Relaxed structures from a DFT study of an adlayer of CH3 on Si-terminated CoSi2(111)

They can include metastable forms and reference structures, such as a clean host or a free molecule. Learned potentials proposed many of the starting structures, and made any amorphous part.

A slab (C13Co36H39Si72), relaxed in rev-vdW-DF2 with the first 54 atoms held:
160
Lattice="11.3475 0 0 -5.6737 9.8272 0 0 0 27.5" pbc="T T F"
Si 0 2.184 6
Si 3.783 2.184 6
Si 7.565 2.184 6
Si -1.891 5.46 6
Si 1.891 5.46 6
Si 5.674 5.46 6
Si -3.782 8.735 6
Si 0 8.735 6
Si 3.783 8.735 6
Co 1.891 1.092 6.772
Co 5.674 1.092 6.772
Co 9.456 1.092 6.772
Co 0 4.368 6.772
Co 3.783 4.368 6.772
Co 7.565 4.368 6.772
Co -1.891 7.643 6.772
Co 1.891 7.643 6.772
Co 5.674 7.643 6.772
Si 0 0 7.544
Si 3.783 0 7.544
Si 7.565 0 7.544
Si -1.891 3.276 7.544
Si 1.891 3.276 7.544
Si 5.674 3.276 7.544
Si -3.783 6.552 7.544
Si 0 6.552 7.544
Si 3.783 6.552 7.544
Si 1.891 1.092 9.088
Si 5.674 1.092 9.088
Si 9.456 1.092 9.088
Si 0 4.368 9.088
Si 3.783 4.368 9.088
Si 7.565 4.368 9.088
Si -1.891 7.643 9.088
Si 1.891 7.643 9.088
Si 5.674 7.643 9.088
Co 0 0 9.861
Co 3.783 0 9.861
Co 7.565 0 9.861
Co -1.891 3.276 9.861
Co 1.891 3.276 9.861
Co 5.674 3.276 9.861
Co -3.783 6.552 9.861
Co 0 6.552 9.861
Co 3.783 6.552 9.861
Si 0 2.184 10.633
Si 3.783 2.184 10.633
Si 7.565 2.184 10.633
Si -1.891 5.46 10.633
Si 1.891 5.46 10.633
Si 5.674 5.46 10.633
Si -3.782 8.735 10.633
Si 0 8.735 10.633
Si 3.783 8.735 10.633
Si 1.888 3.278 12.137
Si 7.554 6.569 12.131
Si 1.875 9.822 12.139
Si -1.851 3.248 12.159
Si 5.72 3.263 12.163
Si 0.062 6.543 12.176
Si 3.812 6.509 12.169
Si -5.636 9.806 12.16
Si -1.858 9.776 12.169
Co 3.821 2.15 12.869
Co -1.863 5.454 12.878
Co 3.797 8.709 12.88
Co 7.569 2.127 13.073
Co 0.052 2.211 13.084
Co 1.912 5.391 13.08
Co 5.732 5.497 13.086
Co -3.81 8.674 13.135
Co 0.058 8.756 13.107
Si 9.501 1.044 13.48
Si 1.957 1.081 13.479
Si 3.846 4.306 13.532
Si 7.635 4.353 13.473
Si -1.852 7.602 13.509
Si 1.952 7.62 13.586
Si 5.595 1.134 13.768
Si -0.081 4.429 13.777
Si 5.555 7.692 13.802
Si 3.401 2.32 15.223
Si -2.236 5.676 15.244
Si 3.449 8.969 15.201
Si 1.383 5.77 15.32
Si -0.498 2.544 15.362
Si 7.019 2.461 15.356
Si 5.126 5.803 15.357
Si -0.486 9.065 15.395
Co 7.068 4.695 15.548
Si -4.395 8.939 15.457
Co 1.365 1.339 15.573
Co 8.947 1.398 15.566
Co -2.42 7.927 15.593
Co 3.209 4.495 15.662
Co 1.448 7.99 15.754
Co 5.193 1.369 16.232
Co -0.428 4.669 16.233
Co 5.08 7.926 16.411
Si 8.865 3.554 16.641
Si 5.203 3.667 16.65
Si 3.171 0.237 16.682
Si 7.213 0.302 16.68
Si 10.78 0.428 16.702
Si 1.473 3.37 16.707
Si 7.156 6.745 16.659
Si -0.526 6.954 16.683
H 3.708 6.075 17.168
C 2.881 5.334 17.42
Si 2.925 7.567 17.448
H 1.876 5.706 17.654
C 5.203 1.408 18.277
C -0.381 4.715 18.29
H 3.244 4.875 18.331
H -2.669 5.934 18.334
C -3.603 6.483 18.439
H -0.464 8.637 18.403
C 7.681 0.145 18.512
C -0.505 0.991 18.519
H -0.437 2.077 18.475
H 2.994 2.791 18.509
H 7.521 2.766 18.479
C 1.931 3.033 18.534
C 8.475 3.29 18.477
C 5.323 4.24 18.471
H 5.231 5.328 18.456
C -0.505 7.55 18.48
C 5.307 7.949 18.458
H -3.909 9.372 18.527
C -2.901 9.782 18.517
H 3.008 9.53 18.557
H 5.209 0.415 18.727
H 4.319 1.904 18.67
H 6.055 1.941 18.697
H -0.377 3.718 18.734
H -1.245 5.224 18.718
H 0.495 5.229 18.698
H 6.292 8.36 18.662
H 6.296 4.004 18.898
H 5.293 6.955 18.909
H 1.399 2.185 18.951
H 9.207 2.661 18.983
H 0.386 7.228 19.013
H -3.391 7.42 18.957
H 4.623 8.563 19.046
H -2.234 9.055 18.978
H 0.369 0.61 19.052
H 9.966 0.739 19.116
H 2.78 0.849 19.14
H 7.763 1.089 19.053
H 8.364 4.208 19.057
H 7.062 5.898 19.059
H -1.37 7.262 19.083
H 1.321 9.323 19.062
H 4.566 3.834 19.153
H 1.788 3.878 19.214
C 2.745 7.213 19.381
H 1.831 6.648 19.595
H 3.574 6.56 19.68
H 2.761 8.089 20.037

A slab (C13Co36H39Si72), relaxed in rev-vdW-DF2 with the first 54 atoms held:
160
Lattice="11.3475 0 0 -5.6737 9.8272 0 0 0 27.5" pbc="T T F"
Si 0 2.184 6
Si 3.783 2.184 6
Si 7.565 2.184 6
Si -1.891 5.46 6
Si 1.891 5.46 6
Si 5.674 5.46 6
Si -3.782 8.735 6
Si 0 8.735 6
Si 3.783 8.735 6
Co 1.891 1.092 6.772
Co 5.674 1.092 6.772
Co 9.456 1.092 6.772
Co 0 4.368 6.772
Co 3.783 4.368 6.772
Co 7.565 4.368 6.772
Co -1.891 7.643 6.772
Co 1.891 7.643 6.772
Co 5.674 7.643 6.772
Si 0 0 7.544
Si 3.783 0 7.544
Si 7.565 0 7.544
Si -1.891 3.276 7.544
Si 1.891 3.276 7.544
Si 5.674 3.276 7.544
Si -3.783 6.552 7.544
Si 0 6.552 7.544
Si 3.783 6.552 7.544
Si 1.891 1.092 9.088
Si 5.674 1.092 9.088
Si 9.456 1.092 9.088
Si 0 4.368 9.088
Si 3.783 4.368 9.088
Si 7.565 4.368 9.088
Si -1.891 7.643 9.088
Si 1.891 7.643 9.088
Si 5.674 7.643 9.088
Co 0 0 9.861
Co 3.783 0 9.861
Co 7.565 0 9.861
Co -1.891 3.276 9.861
Co 1.891 3.276 9.861
Co 5.674 3.276 9.861
Co -3.783 6.552 9.861
Co 0 6.552 9.861
Co 3.783 6.552 9.861
Si 0 2.184 10.633
Si 3.783 2.184 10.633
Si 7.565 2.184 10.633
Si -1.891 5.46 10.633
Si 1.891 5.46 10.633
Si 5.674 5.46 10.633
Si -3.782 8.735 10.633
Si 0 8.735 10.633
Si 3.783 8.735 10.633
Si -1.886 3.287 12.143
Si 1.896 3.313 12.129
Si 5.713 3.297 12.135
Si -3.745 6.603 12.195
Si -0.002 6.596 12.202
Si 3.797 6.624 12.199
Si 1.911 9.747 12.188
Si -1.851 9.782 12.183
Si 5.671 9.752 12.182
Co 0.014 2.194 12.882
Co 3.807 2.249 12.947
Co 7.576 2.18 12.9
Co -1.899 5.452 12.919
Co 1.88 5.508 12.942
Co 5.727 5.498 12.9
Co -3.763 8.755 13.12
Co 0.045 8.721 13.216
Co 3.782 8.721 13.228
Si 1.902 1.156 13.441
Si 5.691 1.132 13.507
Si 9.473 1.142 13.492
Si 3.801 4.459 13.465
Si 0.011 4.357 13.615
Si 7.557 4.332 13.682
Si -1.865 7.571 13.795
Si 5.689 7.567 13.83
Si 1.914 7.545 13.959
Si 3.802 1.702 15.245
Si -0.015 1.971 15.221
Si -1.942 5.073 15.206
Si 5.627 5.083 15.238
Si 7.538 1.947 15.28
Si 1.935 5.235 15.344
Si -3.728 8.269 15.418
Co 5.716 0.61 15.638
Co 1.839 0.664 15.557
Co 9.447 0.725 15.633
Co 3.763 3.874 15.557
Si 0.067 8.207 15.593
Si 3.82 8.267 15.573
Co 0.019 4.149 15.83
Co 7.519 4.129 16.041
Co -1.857 7.157 16.042
Co 5.76 7.171 16.108
Si 1.92 2.834 16.526
Co 1.976 7.262 16.47
Si 5.606 2.833 16.64
Si 9.46 2.932 16.648
Si -1.925 9.492 16.638
Si 5.676 9.564 16.599
Si 3.809 5.906 16.82
Si 1.912 9.558 16.767
H -1.77 7.133 17.805
H -0.918 5.539 17.877
H 5.84 6.97 17.891
Si 7.834 5.229 18.111
H 7.79 1.666 18.213
C -1.804 6.079 18.229
H -3.886 7.694 18.238
C 7.86 0.596 18.426
C 1.939 2.663 18.41
C 6.831 6.823 18.414
H 2.259 0.13 18.529
C 5.478 2.436 18.499
H -0.293 2.552 18.48
C -1.312 2.929 18.471
H 5.217 4.827 18.52
C -2.372 9.646 18.493
C 5.472 9.558 18.487
H 5.475 1.351 18.604
C 4.226 5.287 18.554
H 1.327 1.819 18.744
H 2.959 2.454 18.737
H 4.658 8.852 18.692
H 8.867 0.377 18.778
H 3.497 4.529 18.846
H -0.159 9.035 18.846
H 10.848 0.708 18.875
H 1.586 3.564 18.911
H -1.285 3.927 18.911
H 4.585 2.844 18.973
H 6.339 2.821 19.044
Si 1.726 7.318 18.979
H -2.28 8.69 19.018
H -5.002 9.217 19.05
H 3.886 0.553 19.051
H 9.425 2.295 19.12
H 7.15 0.369 19.219
H 0.538 5.055 19.271
H 4.237 6.073 19.311
H -1.633 6.33 19.29
H 6.489 6.872 19.464
C 0.248 8.362 19.6
C 1.237 5.676 19.84
C 7.641 4.475 19.879
H -0.562 7.709 19.944
H 7.984 3.448 20.047
H 6.599 4.546 20.221
H 2.093 5.069 20.153
H 4.087 7.644 20.161
C 3.031 7.914 20.28
H 2.99 8.998 20.443
H 8.24 5.129 20.537
H 0.556 8.964 20.47
H 0.715 5.991 20.76
H 2.689 7.438 21.216

A slab (C14Co36H42Si72), relaxed in rev-vdW-DF2 with the first 54 atoms held:
164
Lattice="11.3475 0 0 -5.6737 9.8272 0 0 0 27.5" pbc="T T F"
Si 0 2.184 6
Si 3.783 2.184 6
Si 7.565 2.184 6
Si -1.891 5.46 6
Si 1.891 5.46 6
Si 5.674 5.46 6
Si -3.782 8.735 6
Si 0 8.735 6
Si 3.783 8.735 6
Co 1.891 1.092 6.772
Co 5.674 1.092 6.772
Co 9.456 1.092 6.772
Co 0 4.368 6.772
Co 3.783 4.368 6.772
Co 7.565 4.368 6.772
Co -1.891 7.643 6.772
Co 1.891 7.643 6.772
Co 5.674 7.643 6.772
Si 0 0 7.544
Si 3.783 0 7.544
Si 7.565 0 7.544
Si -1.891 3.276 7.544
Si 1.891 3.276 7.544
Si 5.674 3.276 7.544
Si -3.783 6.552 7.544
Si 0 6.552 7.544
Si 3.783 6.552 7.544
Si 1.891 1.092 9.088
Si 5.674 1.092 9.088
Si 9.456 1.092 9.088
Si 0 4.368 9.088
Si 3.783 4.368 9.088
Si 7.565 4.368 9.088
Si -1.891 7.643 9.088
Si 1.891 7.643 9.088
Si 5.674 7.643 9.088
Co 0 0 9.861
Co 3.783 0 9.861
Co 7.565 0 9.861
Co -1.891 3.276 9.861
Co 1.891 3.276 9.861
Co 5.674 3.276 9.861
Co -3.783 6.552 9.861
Co 0 6.552 9.861
Co 3.783 6.552 9.861
Si 0 2.184 10.633
Si 3.783 2.184 10.633
Si 7.565 2.184 10.633
Si -1.891 5.46 10.633
Si 1.891 5.46 10.633
Si 5.674 5.46 10.633
Si -3.782 8.735 10.633
Si 0 8.735 10.633
Si 3.783 8.735 10.633
Si 1.939 3.231 12.178
Si -1.877 3.297 12.167
Si 5.702 3.288 12.18
Si -0.005 6.533 12.177
Si 3.779 6.515 12.18
Si 7.536 6.567 12.194
Si -5.633 9.822 12.172
Si -1.868 9.797 12.184
Si 1.913 9.807 12.164
Co 3.855 2.141 12.936
Co 1.868 5.404 12.934
Co -1.923 5.485 12.933
Co 0.026 2.204 12.97
Co 7.582 2.18 12.955
Co 5.647 5.472 12.98
Co -3.766 8.747 12.979
Co 0.032 8.71 12.955
Co 3.822 8.695 12.953
Si 9.483 1.07 13.527
Si 1.926 7.605 13.646
Si 1.91 1.112 13.721
Si 3.751 4.326 13.725
Si -0.044 4.377 13.722
Si 7.545 4.373 13.729
Si -1.88 7.671 13.74
Si 5.734 1.045 13.776
Si 5.716 7.662 13.784
Si 3.912 2.01 15.212
Si 1.813 5.366 15.235
Si -2.012 5.47 15.2
Si 7.607 2.234 15.252
Si 0.009 2.291 15.304
Si 5.553 5.469 15.263
Si 3.805 8.642 15.266
Si -3.676 8.839 15.3
Si 0.036 8.772 15.271
Co 9.491 1.092 15.722
Co 1.867 7.521 15.875
Co 1.924 1.261 15.996
Co 3.614 4.255 16.032
Co 7.435 4.396 16.102
Co -0.208 4.506 16.081
Co -1.784 7.7 16.06
Co 5.836 1.061 16.197
Co 5.729 7.679 16.172
Si 5.609 3.247 16.535
Si -3.744 6.591 16.52
Si 2.078 9.746 16.614
Si -0.022 0.109 16.664
Si 9.351 3.232 16.764
Si 3.823 6.521 16.771
Si 1.581 3.405 16.896
Si -1.173 9.622 17.457
H 1.715 6.663 17.607
H 2.125 1.155 17.683
H 3.512 4.21 17.765
H -1.585 7.505 17.771
C 4.382 3.496 17.936
C -2.524 6.873 17.937
H 0.258 7.587 17.996
H 3.932 2.528 18.112
C 6.965 4.62 18.126
Si -0.202 5.236 18.126
C 2.919 0.505 18.157
C 6.293 1.454 18.195
H 7.153 2.124 18.19
H 6.084 5.247 18.237
H -2.178 5.859 18.157
C 6.07 7.758 18.216
H 3.605 8.777 18.215
C 0.858 6.733 18.31
H -0.096 1.727 18.406
C 2.653 9.283 18.371
C -0.078 0.649 18.495
H -4.454 8.422 18.456
C 9.26 2.808 18.643
H -3.283 9.468 18.568
H 8.998 1.76 18.739
H 6.749 3.707 18.683
H 7.77 5.085 18.695
C 3.728 6.285 18.709
H 6.297 6.819 18.722
H 5.194 8.16 18.725
H 6.616 0.591 18.76
H 5.521 1.905 18.822
C 1.62 3.412 18.871
H 4.777 3.913 18.863
H -2.924 7.317 18.853
H 1.972 8.587 18.857
H 10.381 0.336 19.04
H 3.18 1.115 19.035
H 2.946 5.576 18.974
H 8.483 0.281 19.07
H 0.781 0.379 19.109
H 4.664 5.895 19.113
H -1.146 2.94 19.173
H 8.514 3.389 19.183
H 3.516 7.212 19.244
H 2.458 2.841 19.288
H 0.719 2.98 19.311
H 1.744 4.418 19.303
H 1.235 6.912 19.325
C -0.737 9.102 19.338
H 0.273 8.793 19.61
H -1.423 8.326 19.703
H 4.724 0.175 19.931
C -0.811 5.177 19.965
H -1.828 4.817 20.142
H -0.751 6.22 20.314
H -0.129 4.583 20.59

A slab (C14Co36H42Si72), relaxed in rev-vdW-DF2 with the first 54 atoms held:
164
Lattice="11.3475 0 0 -5.6737 9.8272 0 0 0 27.5" pbc="T T F"
Si 0 2.184 6
Si 3.783 2.184 6
Si 7.565 2.184 6
Si -1.891 5.46 6
Si 1.891 5.46 6
Si 5.674 5.46 6
Si -3.782 8.735 6
Si 0 8.735 6
Si 3.783 8.735 6
Co 1.891 1.092 6.772
Co 5.674 1.092 6.772
Co 9.456 1.092 6.772
Co 0 4.368 6.772
Co 3.783 4.368 6.772
Co 7.565 4.368 6.772
Co -1.891 7.643 6.772
Co 1.891 7.643 6.772
Co 5.674 7.643 6.772
Si 0 0 7.544
Si 3.783 0 7.544
Si 7.565 0 7.544
Si -1.891 3.276 7.544
Si 1.891 3.276 7.544
Si 5.674 3.276 7.544
Si -3.783 6.552 7.544
Si 0 6.552 7.544
Si 3.783 6.552 7.544
Si 1.891 1.092 9.088
Si 5.674 1.092 9.088
Si 9.456 1.092 9.088
Si 0 4.368 9.088
Si 3.783 4.368 9.088
Si 7.565 4.368 9.088
Si -1.891 7.643 9.088
Si 1.891 7.643 9.088
Si 5.674 7.643 9.088
Co 0 0 9.861
Co 3.783 0 9.861
Co 7.565 0 9.861
Co -1.891 3.276 9.861
Co 1.891 3.276 9.861
Co 5.674 3.276 9.861
Co -3.783 6.552 9.861
Co 0 6.552 9.861
Co 3.783 6.552 9.861
Si 0 2.184 10.633
Si 3.783 2.184 10.633
Si 7.565 2.184 10.633
Si -1.891 5.46 10.633
Si 1.891 5.46 10.633
Si 5.674 5.46 10.633
Si -3.782 8.735 10.633
Si 0 8.735 10.633
Si 3.783 8.735 10.633
Si 3.788 0.014 12.182
Si 7.581 0.024 12.16
Si 1.892 3.241 12.185
Si 9.474 3.242 12.187
Si 5.671 3.273 12.183
Si -0.011 6.522 12.16
Si 3.828 6.528 12.162
Si -3.747 6.552 12.182
Si -5.627 9.814 12.185
Co 7.555 2.187 12.946
Co -1.874 5.42 12.945
Co 5.713 5.466 12.946
Co -0.003 8.736 12.948
Co 0.013 2.145 12.977
Co 3.774 2.189 12.977
Co 1.906 5.429 12.955
Co -3.744 8.737 12.976
Co 3.818 8.738 12.953
Si 1.904 7.636 13.422
Si 5.66 1.091 13.724
Si 9.448 1.091 13.718
Si 0.02 4.333 13.723
Si 3.811 4.373 13.72
Si 7.577 4.36 13.743
Si -1.875 7.614 13.717
Si 5.704 7.654 13.727
Si 1.903 1.083 13.808
Si 7.513 2.189 15.211
Si -1.863 5.393 15.209
Si 5.722 5.499 15.21
Si 0.004 2.124 15.286
Si 3.751 2.206 15.286
Si 1.912 5.367 15.266
Si -3.726 8.748 15.284
Si -0.066 8.759 15.259
Si 3.862 8.776 15.264
Co 1.902 7.635 15.6
Co 5.621 1.087 16.027
Co 9.378 1.08 16.022
Co 0.035 4.303 16.027
Co 3.832 4.434 16.022
Co -1.836 7.562 16.019
Co 5.72 7.688 16.03
Co 7.573 4.361 16.131
Co 1.9 1.084 16.257
Si 0.221 6.563 16.639
Si 3.668 6.723 16.639
Si 1.801 9.624 16.642
Si 9.389 3.248 16.726
Si 5.698 3.343 16.725
Si -3.723 6.494 16.723
Si 11.272 0.076 16.837
Si 2.008 3.298 16.836
Si -1.913 9.709 16.833
H 5.569 0.884 17.85
H 9.099 0.86 17.812
H 3.776 4.787 17.819
H -1.511 7.436 17.812
H 0.235 4.369 17.852
H 5.561 7.834 17.859
H 7.698 1.926 18.003
C 8.776 1.918 17.953
C 5.419 1.968 18.021
C -0.628 3.696 18.023
C 4.854 4.54 17.954
H 5.399 5.47 18.003
H -1.732 5.689 17.999
C -2.264 6.626 17.951
C 6.574 7.422 18.025
C 1.897 1.087 18.292
H 4.38 2.118 18.315
H -0.237 2.721 18.318
C 7.571 4.361 18.285
H -4.123 8.246 18.32
C 0.423 6.553 18.578
C 3.573 6.906 18.579
C 1.692 9.456 18.583
H 1.882 0.087 18.715
H 1.039 1.6 18.718
H 2.771 1.573 18.715
H 7.058 3.512 18.731
C 2.115 3.738 18.749
H 8.562 4.341 18.73
H 7.093 5.23 18.732
C -1.589 9.398 18.747
H 2.037 4.82 18.836
H 1.473 6.638 18.824
H 2.976 7.775 18.821
H 1.242 8.504 18.83
H -0.613 8.925 18.837
H 4.267 9.17 18.839
C 5.166 9.778 18.75
H 9.188 2.131 18.946
H 6.054 2.153 18.896
H 4.839 4.073 18.945
H -1.108 4.153 18.897
H 6.421 6.774 18.897
H -2.657 6.874 18.943
H 6.78 0.403 19.079
H 0.046 5.659 19.076
H 3.122 6.048 19.077
H 4.536 7.024 19.077
H -0.099 7.37 19.076
H 2.661 9.5 19.08
H 10.633 0.924 19.2
H 3.062 3.432 19.2
H -2.329 8.732 19.197
H 4.113 0.461 19.378
H 1.331 3.318 19.381
H 5.922 9.308 19.382

A slab (C14Co36H42Si72), relaxed in rev-vdW-DF2 with the first 54 atoms held:
164
Lattice="11.3475 0 0 -5.6737 9.8272 0 0 0 27.5" pbc="T T F"
Si 0 2.184 6
Si 3.783 2.184 6
Si 7.565 2.184 6
Si -1.891 5.46 6
Si 1.891 5.46 6
Si 5.674 5.46 6
Si -3.782 8.735 6
Si 0 8.735 6
Si 3.783 8.735 6
Co 1.891 1.092 6.772
Co 5.674 1.092 6.772
Co 9.456 1.092 6.772
Co 0 4.368 6.772
Co 3.783 4.368 6.772
Co 7.565 4.368 6.772
Co -1.891 7.643 6.772
Co 1.891 7.643 6.772
Co 5.674 7.643 6.772
Si 0 0 7.544
Si 3.783 0 7.544
Si 7.565 0 7.544
Si -1.891 3.276 7.544
Si 1.891 3.276 7.544
Si 5.674 3.276 7.544
Si -3.783 6.552 7.544
Si 0 6.552 7.544
Si 3.783 6.552 7.544
Si 1.891 1.092 9.088
Si 5.674 1.092 9.088
Si 9.456 1.092 9.088
Si 0 4.368 9.088
Si 3.783 4.368 9.088
Si 7.565 4.368 9.088
Si -1.891 7.643 9.088
Si 1.891 7.643 9.088
Si 5.674 7.643 9.088
Co 0 0 9.861
Co 3.783 0 9.861
Co 7.565 0 9.861
Co -1.891 3.276 9.861
Co 1.891 3.276 9.861
Co 5.674 3.276 9.861
Co -3.783 6.552 9.861
Co 0 6.552 9.861
Co 3.783 6.552 9.861
Si 0 2.184 10.633
Si 3.783 2.184 10.633
Si 7.565 2.184 10.633
Si -1.891 5.46 10.633
Si 1.891 5.46 10.633
Si 5.674 5.46 10.633
Si -3.782 8.735 10.633
Si 0 8.735 10.633
Si 3.783 8.735 10.633
Si 0.043 0.038 12.189
Si 7.594 0.005 12.164
Si 1.934 3.25 12.177
Si -1.873 3.295 12.18
Si 5.692 3.267 12.183
Si -0.013 6.534 12.159
Si 3.799 6.527 12.166
Si 7.535 6.562 12.19
Si -1.89 9.797 12.183
Co 3.824 2.136 12.947
Co 7.597 2.176 12.935
Co -1.913 5.484 12.937
Co 3.846 8.732 12.932
Co 0.027 2.241 12.972
Co 1.874 5.431 12.959
Co 5.645 5.451 12.963
Co -3.788 8.737 12.991
Co 0.016 8.713 12.968
Si 1.956 7.655 13.503
Si 1.892 1.099 13.746
Si 9.503 1.076 13.683
Si 3.751 4.31 13.729
Si 7.547 4.368 13.709
Si -1.897 7.672 13.738
Si 5.716 1.067 13.758
Si -0.036 4.409 13.752
Si 5.696 7.639 13.779
Si 3.878 2.009 15.246
Si 7.621 2.183 15.192
Si 5.558 5.394 15.237
Si -1.99 5.535 15.19
Si 3.776 8.677 15.236
Si 0.015 2.304 15.27
Si 1.841 5.322 15.267
Si -3.739 8.782 15.318
Si -0.069 8.832 15.28
Co 1.723 7.528 15.659
Co 9.532 1.071 15.966
Co 1.842 1.235 16.045
Co 3.648 4.197 16.037
Co 7.498 4.383 16.059
Co -1.797 7.671 16.08
Co 5.822 1.097 16.16
Co -0.17 4.648 16.201
Co 5.6 7.545 16.16
Si 9.412 3.331 16.512
Si -3.792 6.573 16.55
Si 5.673 3.255 16.552
Si 3.583 6.522 16.608
Si 1.981 9.626 16.584
Si 5.717 9.733 16.805
Si 1.607 3.421 16.939
Si -1.281 9.652 17.36
H 9.513 1.046 17.707
H 1.908 1.241 17.67
H 3.65 4.294 17.788
H -1.653 7.404 17.816
C 9.631 2.156 17.948
C 2.868 0.708 18.009
C 4.615 3.751 18.007
C -2.76 7.173 18.013
C 6.397 1.514 18.105
H 7.394 1.938 18.066
C 7.606 4.442 18.13
H 1.963 5.8 18.178
C 5.596 7.094 18.194
H -0.691 2.243 18.295
H 3.419 8.667 18.286
H 8.643 4.645 18.434
Si -0.369 4.921 18.396
H 5.407 6.037 18.368
C 2.935 6.248 18.385
H -3.186 8.077 18.447
C 2.484 9.217 18.384
H 4.281 2.862 18.531
H 3.344 1.514 18.57
H 7.335 3.522 18.648
H 7.009 5.226 18.607
H 0.399 7.288 18.615
H 6.481 0.602 18.672
H 5.135 4.406 18.71
H 6.512 7.329 18.735
H 4.811 7.635 18.726
C 0.096 0.03 18.762
H 2.436 0.056 18.772
H 5.802 2.147 18.764
H 8.942 2.27 18.79
H -2.659 6.431 18.809
C 1.706 3.342 18.916
H 1.752 8.583 18.887
H 8.337 0.254 19.029
H 3.519 5.575 19.015
H 2.767 7.135 18.982
H 0.439 1.003 19.117
H -4.904 9.114 19.194
H 4.787 9.679 19.21
H 0.963 2.657 19.336
H 2.675 2.999 19.293
C 0.115 6.495 19.308
C -0.883 9.325 19.276
H 1.587 4.313 19.418
H 0.088 8.956 19.604
H -1.645 8.66 19.703
H 4.65 0.475 19.762
H -0.752 6.807 19.904
H 0.932 6.315 20.02
H -1.157 3.045 20.13
C -0.971 4.119 20.064
H -1.893 4.638 20.371
H -0.203 4.376 20.809

A slab (C14Co36H42Si72), relaxed in rev-vdW-DF2 with the first 54 atoms held:
164
Lattice="11.3475 0 0 -5.6737 9.8272 0 0 0 27.5" pbc="T T F"
Si 0 2.184 6
Si 3.783 2.184 6
Si 7.565 2.184 6
Si -1.891 5.46 6
Si 1.891 5.46 6
Si 5.674 5.46 6
Si -3.782 8.735 6
Si 0 8.735 6
Si 3.783 8.735 6
Co 1.891 1.092 6.772
Co 5.674 1.092 6.772
Co 9.456 1.092 6.772
Co 0 4.368 6.772
Co 3.783 4.368 6.772
Co 7.565 4.368 6.772
Co -1.891 7.643 6.772
Co 1.891 7.643 6.772
Co 5.674 7.643 6.772
Si 0 0 7.544
Si 3.783 0 7.544
Si 7.565 0 7.544
Si -1.891 3.276 7.544
Si 1.891 3.276 7.544
Si 5.674 3.276 7.544
Si -3.783 6.552 7.544
Si 0 6.552 7.544
Si 3.783 6.552 7.544
Si 1.891 1.092 9.088
Si 5.674 1.092 9.088
Si 9.456 1.092 9.088
Si 0 4.368 9.088
Si 3.783 4.368 9.088
Si 7.565 4.368 9.088
Si -1.891 7.643 9.088
Si 1.891 7.643 9.088
Si 5.674 7.643 9.088
Co 0 0 9.861
Co 3.783 0 9.861
Co 7.565 0 9.861
Co -1.891 3.276 9.861
Co 1.891 3.276 9.861
Co 5.674 3.276 9.861
Co -3.783 6.552 9.861
Co 0 6.552 9.861
Co 3.783 6.552 9.861
Si 0 2.184 10.633
Si 3.783 2.184 10.633
Si 7.565 2.184 10.633
Si -1.891 5.46 10.633
Si 1.891 5.46 10.633
Si 5.674 5.46 10.633
Si -3.782 8.735 10.633
Si 0 8.735 10.633
Si 3.783 8.735 10.633
Si 1.916 3.236 12.19
Si -1.868 3.307 12.172
Si 5.678 3.283 12.171
Si 0.017 6.545 12.183
Si 3.801 6.512 12.184
Si 7.563 6.541 12.181
Si -5.647 9.819 12.16
Si -1.907 9.806 12.18
Si 1.887 9.81 12.162
Co 7.552 2.205 12.929
Co -0.007 8.742 12.94
Co 3.809 8.702 12.929
Co 3.829 2.15 12.958
Co 0.018 2.174 13.023
Co 1.898 5.421 12.953
Co 5.687 5.445 12.973
Co -1.882 5.493 12.959
Co -3.811 8.713 12.966
Si 9.425 1.081 13.473
Si 1.928 1.074 13.728
Si 3.781 4.331 13.728
Si -0.002 4.369 13.735
Si 1.903 7.627 13.658
Si -1.893 7.681 13.738
Si 5.72 1.085 13.774
Si 7.588 4.371 13.751
Si 5.67 7.618 13.772
Si 7.692 2.193 15.219
Si 5.662 5.425 15.248
Si -1.921 5.508 15.218
Si 3.826 8.643 15.232
Si 0 8.817 15.207
Si 3.916 2.104 15.265
Si 0.186 2.219 15.345
Si 1.908 5.441 15.255
Si -3.875 8.717 15.264
Co 9.662 1.066 15.653
Co 1.896 7.648 15.916
Co 2.048 1.047 16.012
Co 3.766 4.334 16.038
Co -0.065 4.407 16.038
Co -1.877 7.807 16.073
Co 5.868 1.072 16.217
Co 7.628 4.366 16.158
Co 5.61 7.548 16.21
Si 7.882 0.077 16.606
Si 5.72 3.264 16.562
Si -3.783 6.559 16.582
Si -0.037 6.622 16.613
Si 9.459 3.053 16.752
Si 1.837 3.318 16.762
Si 3.682 6.514 16.806
Si -5.638 9.822 16.782
Si -1.236 9.684 17.474
H 1.998 1.186 17.646
H 2.028 7.843 17.65
H -0.346 4.248 17.836
H 3.71 4.382 17.763
H -1.748 7.612 17.786
C 0.923 7.717 17.814
H 0.548 8.723 17.901
C 4.695 3.864 18.017
C -0.376 5.347 18.004
C -2.858 7.368 17.996
C 2.998 0.841 18.066
C 6.246 1.442 18.235
C 7.526 4.63 18.226
H 3.683 8.943 18.244
H 7.09 2.137 18.276
C 5.612 7.312 18.267
H -3.319 8.304 18.301
H 3.51 1.754 18.354
H -1.386 5.543 18.352
C 2.858 9.64 18.39
H 5.236 4.612 18.589
H 6.886 5.432 18.596
H 2.157 5.865 18.646
H 5.456 6.288 18.597
C 0.233 0.232 18.706
C 9.582 2.772 18.672
H 4.333 3.113 18.717
C 1.656 3.335 18.708
H 7.157 3.732 18.728
H 8.506 4.821 18.653
C 3.149 6.308 18.683
H 6.54 7.618 18.734
H 6.582 0.576 18.793
H 8.934 0.725 18.804
H 0.323 5.487 18.827
H 0.927 7.277 18.809
H 4.848 7.894 18.779
H 0.563 1.242 18.944
H 5.456 1.867 18.852
H -1.041 1.987 18.862
H -2.694 6.74 18.879
H 2.622 0.391 18.988
H 0.629 3.089 18.989
H 8.625 2.455 19.092
H 1.855 4.324 19.115
H 2.187 9.21 19.142
H -4.677 9.385 19.101
H 3.063 7.254 19.225
H 10.678 0.024 19.28
H 2.306 2.659 19.263
H -1.467 3.647 19.256
H 3.782 5.662 19.293
C -0.961 9.223 19.432
H -1.742 8.528 19.767
H -0.003 8.821 19.779
H 4.546 0.332 19.985
